Relaxed crystal structures

RhGa3P2 (P63/mmc), relaxed in r2SCAN+rVV10:
{"group": "P6_3/mmc", "cell": {"a": 3.849, "c": 15.807}, "sites": [["Rh", "2a", 0, 0, 0], ["Ga", "2c", "1/3", "2/3", 0.25], ["Ga", "4f", "1/3", "2/3", 0.5757], ["P", "4e", 0, 0, 0.1524]]}

RhGa3P2 (P3m1), relaxed in r2SCAN+rVV10:
{"group": "P3m1", "cell": {"a": 3.719, "c": 9.352}, "sites": [["Rh", "1a", 0, 0, 0], ["Ga", "1b", "1/3", "2/3", 0.1614], ["P", "1a", 0, 0, 0.2615], ["Ga", "1a", 0, 0, 0.5144], ["P", "1c", "2/3", "1/3", 0.6013], ["Ga", "1c", "2/3", "1/3", 0.8568]]}

RhGa3P2 (P3m1), relaxed in r2SCAN+rVV10:
{"group": "P3m1", "cell": {"a": 3.952, "c": 106.403}, "sites": [["Rh", "1a", 0, 0, 0], ["Ga", "1b", "1/3", "2/3", 0.006], ["Rh", "1c", "2/3", "1/3", 0.0176], ["Ga", "1a", 0, 0, 0.025], ["Rh", "1b", "1/3", "2/3", 0.0353], ["Ga", "1c", "2/3", "1/3", 0.0432], ["Rh", "1a", 0, 0, 0.053], ["Ga", "1b", "1/3", "2/3", 0.0615], ["Rh", "1c", "2/3", "1/3", 0.0709], ["Ga", "1a", 0, 0, 0.0796], ["Rh", "1b", "1/3", "2/3", 0.0889], ["Ga", "1c", "2/3", "1/3", 0.0978], ["Rh", "1a", 0, 0, 0.1069], ["Ga", "1b", "1/3", "2/3", 0.1159], ["Rh", "1c", "2/3", "1/3", 0.1249], ["Ga", "1a", 0, 0, 0.1341], ["Rh", "1b", "1/3", "2/3", 0.1429], ["Ga", "1c", "2/3", "1/3", 0.1522], ["Rh", "1a", 0, 0, 0.1608], ["Ga", "1b", "1/3", "2/3", 0.1705], ["Rh", "1c", "2/3", "1/3", 0.1787], ["Ga", "1a", 0, 0, 0.1887], ["Rh", "1b", "1/3", "2/3", 0.1967], ["Ga", "1c", "2/3", "1/3", 0.2074], ["Rh", "1a", 0, 0, 0.215], ["Ga", "1b", "1/3", "2/3", 0.2294], ["P", "1a", 0, 0, 0.2372], ["Ga", "1a", 0, 0, 0.2592], ["P", "1c", "2/3", "1/3", 0.266], ["Ga", "1c", "2/3", "1/3", 0.2883], ["P", "1b", "1/3", "2/3", 0.2952], ["Ga", "1b", "1/3", "2/3", 0.3174], ["P", "1a", 0, 0, 0.3244], ["Ga", "1a", 0, 0, 0.3466], ["P", "1c", "2/3", "1/3", 0.3535], ["Ga", "1c", "2/3", "1/3", 0.3757], ["P", "1b", "1/3", "2/3", 0.3827], ["Ga", "1b", "1/3", "2/3", 0.4049], ["P", "1a", 0, 0, 0.4118], ["Ga", "1a", 0, 0, 0.434], ["P", "1c", "2/3", "1/3", 0.441], ["Ga", "1c", "2/3", "1/3", 0.4632], ["P", "1b", "1/3", "2/3", 0.4702], ["Ga", "1b", "1/3", "2/3", 0.4923], ["P", "1a", 0, 0, 0.4993], ["Ga", "1a", 0, 0, 0.5215], ["P", "1c", "2/3", "1/3", 0.5285], ["Ga", "1c", "2/3", "1/3", 0.5506], ["P", "1b", "1/3", "2/3", 0.5576], ["Ga", "1b", "1/3", "2/3", 0.5798], ["P", "1a", 0, 0, 0.5868], ["Ga", "1a", 0, 0, 0.6089], ["P", "1c", "2/3", "1/3", 0.6159], ["Ga", "1c", "2/3", "1/3", 0.6381], ["P", "1b", "1/3", "2/3", 0.6451], ["Ga", "1b", "1/3", "2/3", 0.6673], ["P", "1a", 0, 0, 0.6742], ["Ga", "1a", 0, 0, 0.6964], ["P", "1c", "2/3", "1/3", 0.7034], ["Ga", "1c", "2/3", "1/3", 0.7256], ["P", "1b", "1/3", "2/3", 0.7325], ["Ga", "1b", "1/3", "2/3", 0.7547], ["P", "1a", 0, 0, 0.7617], ["Ga", "1a", 0, 0, 0.7839], ["P", "1c", "2/3", "1/3", 0.7908], ["Ga", "1c", "2/3", "1/3", 0.813], ["P", "1b", "1/3", "2/3", 0.82], ["Ga", "1b", "1/3", "2/3", 0.8422], ["P", "1a", 0, 0, 0.8491], ["Ga", "1a", 0, 0, 0.8713], ["P", "1c", "2/3", "1/3", 0.8783], ["Ga", "1c", "2/3", "1/3", 0.9005], ["P", "1b", "1/3", "2/3", 0.9075], ["Ga", "1b", "1/3", "2/3", 0.9296], ["P", "1a", 0, 0, 0.9366], ["Ga", "1a", 0, 0, 0.9588], ["P", "1c", "2/3", "1/3", 0.9657], ["Ga", "1c", "2/3", "1/3", 0.9879]]}

RhGa3P2 (Cm), relaxed in r2SCAN+rVV10:
{"group": "Cm", "cell": {"a": 133.784, "b": 3.932, "c": 5.348, "beta": 91.47}, "sites": [["Rh", "2a", 0, 0, 0], ["Ga", "2a", -0.0008, 0, 0.5457], ["Rh", "2a", 0.5098, 0, 0.7017], ["Ga", "2a", 0.5087, 0, 0.2093], ["Rh", "2a", 0.0184, 0, 0.3862], ["Ga", "2a", 0.0186, 0, 0.8961], ["Rh", "2a", 0.5283, 0, 0.0791], ["Ga", "2a", 0.5279, 0, 0.574], ["Rh", "2a", 0.0372, 0, 0.7578], ["Ga", "2a", 0.0374, 0, 0.2638], ["Rh", "2a", 0.5469, 0, 0.4495], ["Ga", "2a", 0.5468, 0, 0.9475], ["Rh", "2a", 0.0562, 0, 0.1374], ["Ga", "2a", 0.0563, 0, 0.6375], ["Rh", "2a", 0.5656, 0, 0.827], ["Ga", "2a", 0.5658, 0, 0.3294], ["Rh", "2a", 0.0755, 0, 0.5251], ["Ga", "2a", 0.0752, 0, 1.0174], ["Rh", "2a", 0.5843, 0, 0.2032], ["Ga", "2a", 0.5848, 0, 0.71], ["Rh", "2a", 0.0944, 0, 0.9047], ["Ga", "2a", 0.094, 0, 0.3915], ["Rh", "2a", 0.6028, 0, 0.5782], ["Ga", "2a", 0.6042, 0, 1.0709], ["Rh", "2a", 0.1127, 0, 0.2597], ["Ga", "2a", 0.1131, 0, 0.7828], ["Ga", "2a", 0.6254, 0, 0.2681], ["P", "2a", 0.1271, 0, 0.5358], ["Ga", "2a", 0.1415, 0, 0.7964], ["P", "2a", 0.6404, 0, 1.0383], ["Ga", "2a", 0.655, 0, 0.297], ["P", "2a", 0.1555, 0, 0.5437], ["Ga", "2a", 0.1698, 0, 0.8075], ["P", "2a", 0.6695, 0, 1.0545], ["Ga", "2a", 0.684, 0, 0.3161], ["P", "2a", 0.1841, 0, 0.5633], ["Ga", "2a", 0.1985, 0, 0.8258], ["P", "2a", 0.6984, 0, 1.0729], ["Ga", "2a", 0.7128, 0, 0.3351], ["P", "2a", 0.2129, 0, 0.5822], ["Ga", "2a", 0.2273, 0, 0.8445], ["P", "2a", 0.7272, 0, 1.0916], ["Ga", "2a", 0.7416, 0, 0.3538], ["P", "2a", 0.2417, 0, 0.6009], ["Ga", "2a", 0.2561, 0, 0.8631], ["P", "2a", 0.756, 0, 1.1103], ["Ga", "2a", 0.7704, 0, 0.3724], ["P", "2a", 0.2704, 0, 0.6196], ["Ga", "2a", 0.2848, 0, 0.8818], ["P", "2a", 0.7848, 0, 1.1289], ["Ga", "2a", 0.7992, 0, 0.391], ["P", "2a", 0.2992, 0, 0.6382], ["Ga", "2a", 0.3136, 0, 0.9003], ["P", "2a", 0.8136, 0, 1.1474], ["Ga", "2a", 0.828, 0, 0.4096], ["P", "2a", 0.328, 0, 0.6567], ["Ga", "2a", 0.3424, 0, 0.9188], ["P", "2a", 0.8424, 0, 0.1659], ["Ga", "2a", 0.8568, 0, 0.4281], ["P", "2a", 0.3568, 0, 0.6752], ["Ga", "2a", 0.3712, 0, 0.9373], ["P", "2a", 0.8712, 0, 0.1844], ["Ga", "2a", 0.8856, 0, 0.4465], ["P", "2a", 0.3856, 0, 0.6937], ["Ga", "2a", 0.4, 0, 0.9557], ["P", "2a", 0.9, 0, 0.2027], ["Ga", "2a", 0.9144, 0, 0.4649], ["P", "2a", 0.4145, 0, 0.7121], ["Ga", "2a", 0.4289, 0, 0.9739], ["P", "2a", 0.9287, 0, 0.2209], ["Ga", "2a", 0.9431, 0, 0.4835], ["P", "2a", 0.4433, 0, 0.7308], ["Ga", "2a", 0.4579, 0, 0.9923], ["P", "2a", 0.9574, 0, 0.2379], ["Ga", "2a", 0.9714, 0, 0.5067], ["P", "2a", 0.4724, 0, 0.751], ["Ga", "2a", 0.4874, 0, 0.9981], ["P", "2a", 0.9858, 0, 0.2654]]}

RhGa3P2 (I-4m2), relaxed in r2SCAN+rVV10:
{"group": "I-4m2", "cell": {"a": 3.956, "c": 182.625}, "sites": [["Rh", "2a", 0, 0, 0], ["Ga", "4f", 0, 0.5, 0.0084], ["Ga", "4f", 0, 0.5, 0.9915], ["Rh", "4e", 0, 0, 0.017], ["Rh", "4e", 0, 0, 0.5179], ["Ga", "4f", 0, 0.5, 0.0266], ["Ga", "4f", 0, 0.5, 0.9733], ["Rh", "4e", 0, 0, 0.036], ["Rh", "4e", 0, 0, 0.5355], ["Ga", "4f", 0, 0.5, 0.0447], ["Ga", "4f", 0, 0.5, 0.9548], ["Rh", "4e", 0, 0, 0.054], ["Rh", "4e", 0, 0, 0.5533], ["Ga", "4f", 0, 0.5, 0.0619], ["P", "4e", 0, 0, 0.0689], ["Ga", "4f", 0, 0.5, 0.924], ["P", "4e", 0, 0, 0.5833], ["Ga", "4f", 0, 0.5, 0.0906], ["P", "4e", 0, 0, 0.0978], ["Ga", "4f", 0, 0.5, 0.8949], ["P", "4e", 0, 0, 0.6123], ["Ga", "4f", 0, 0.5, 0.1195], ["P", "4e", 0, 0, 0.1268], ["Ga", "4f", 0, 0.5, 0.866], ["P", "4e", 0, 0, 0.6413], ["Ga", "4f", 0, 0.5, 0.1485], ["P", "4e", 0, 0, 0.1558], ["Ga", "4f", 0, 0.5, 0.837], ["P", "4e", 0, 0, 0.6703], ["Ga", "4f", 0, 0.5, 0.1775], ["P", "4e", 0, 0, 0.1848], ["Ga", "4f", 0, 0.5, 0.808], ["P", "4e", 0, 0, 0.6993], ["Ga", "4f", 0, 0.5, 0.2065], ["P", "4e", 0, 0, 0.2138], ["Ga", "4f", 0, 0.5, 0.779], ["P", "4e", 0, 0, 0.7283], ["Ga", "4f", 0, 0.5, 0.2355], ["P", "4e", 0, 0, 0.2428], ["Ga", "2d", 0, 0.5, 0.75]]}

RhGa3P2 (Cmc21), relaxed in r2SCAN+rVV10:
{"group": "Cmc2_1", "cell": {"a": 10.655, "b": 5.875, "c": 6.29}, "sites": [["Rh", "4a", 0, 0.4016, 0.375], ["P", "8b", 0.3428, 0.6075, 0.45], ["Ga", "4a", 0, 0.1936, 0.0173], ["Ga", "8b", 0.3184, 0.0734, 0.1883]]}

RhGa3P2 (C2/m), relaxed in r2SCAN+rVV10:
{"group": "C2/m", "cell": {"a": 71.232, "b": 3.924, "c": 6.218, "beta": 90.42}, "sites": [["Rh", "4i", 0.2033, 0, 0.2505], ["Rh", "4i", 0.2055, 0, 0.7456], ["Rh", "4i", 0.2637, 0, 0.2504], ["Rh", "4i", 0.2653, 0, 0.7521], ["Ga", "4i", 0.0169, 0, 0.1741], ["Ga", "4i", 0.0777, 0, 0.6796], ["Ga", "4i", 0.1088, 0, 0.1818], ["Ga", "4i", 0.1704, 0, 0.6823], ["Ga", "4i", 0.2339, 0, 0.9998], ["Ga", "4i", 0.2343, 0, 0.4985], ["Ga", "4i", 0.2959, 0, 0.5003], ["Ga", "4i", 0.2978, 0, 0.0064], ["Ga", "4i", 0.3449, 0, 0.8163], ["Ga", "4i", 0.3759, 0, 0.3169], ["Ga", "4i", 0.4375, 0, 0.8223], ["Ga", "4i", 0.4688, 0, 0.3247], ["P", "4i", 0.0163, 0, 0.7945], ["P", "4i", 0.0776, 0, 0.3023], ["P", "4i", 0.1089, 0, 0.8048], ["P", "4i", 0.1704, 0, 0.3051], ["P", "4i", 0.3447, 0, 0.1925], ["P", "4i", 0.3761, 0, 0.6939], ["P", "4i", 0.4375, 0, 0.1993], ["P", "4i", 0.4686, 0, 0.6996]]}

RhGa3P2 (Cmc21), no spin, relaxed in r2SCAN+rVV10:
{"group": "Cmc2_1", "cell": {"a": 3.926, "b": 105.937, "c": 6.246}, "sites": [["Ga", "4a", 0, 0.0103, 0.6834], ["P", "4a", 0, 0.0106, 0.3068], ["Ga", "4a", 0, 0.5208, 0.1834], ["P", "4a", 0, 0.5205, 0.8068], ["Ga", "4a", 0, 0.5415, 0.6834], ["P", "4a", 0, 0.5417, 0.3069], ["Ga", "4a", 0, 0.0519, 0.1834], ["P", "4a", 0, 0.0517, 0.8069], ["Ga", "4a", 0, 0.0726, 0.6835], ["P", "4a", 0, 0.0729, 0.307], ["Ga", "4a", 0, 0.583, 0.1836], ["P", "4a", 0, 0.5828, 0.807], ["Ga", "4a", 0, 0.6038, 0.6837], ["P", "4a", 0, 0.604, 0.3072], ["Ga", "4a", 0, 0.1142, 0.1838], ["P", "4a", 0, 0.1139, 0.8073], ["Ga", "4a", 0, 0.1349, 0.6838], ["P", "4a", 0, 0.1351, 0.3074], ["Ga", "4a", 0, 0.6453, 0.1838], ["P", "4a", 0, 0.6451, 0.8074], ["Ga", "4a", 0, 0.666, 0.682], ["P", "4a", 0, 0.6662, 0.3065], ["Ga", "4a", 0, 0.1764, 0.1797], ["P", "4a", 0, 0.1763, 0.8033], ["Rh", "4a", 0, 0.1985, 0.7485], ["Rh", "4a", 0, 0.1999, 0.2429], ["Ga", "4a", 0, 0.6989, -0.002], ["Ga", "4a", 0, 0.6977, 0.4914], ["Rh", "4a", 0, 0.7197, 0.7442], ["Rh", "4a", 0, 0.7206, 0.2455], ["Ga", "4a", 0, 0.2192, -0.0059], ["Ga", "4a", 0, 0.2189, 0.4962], ["Rh", "4a", 0, 0.2396, 0.7447], ["Rh", "4a", 0, 0.2404, 0.2448], ["Ga", "4a", 0, 0.7399, -0.0055], ["Ga", "4a", 0, 0.7399, 0.4951]]}
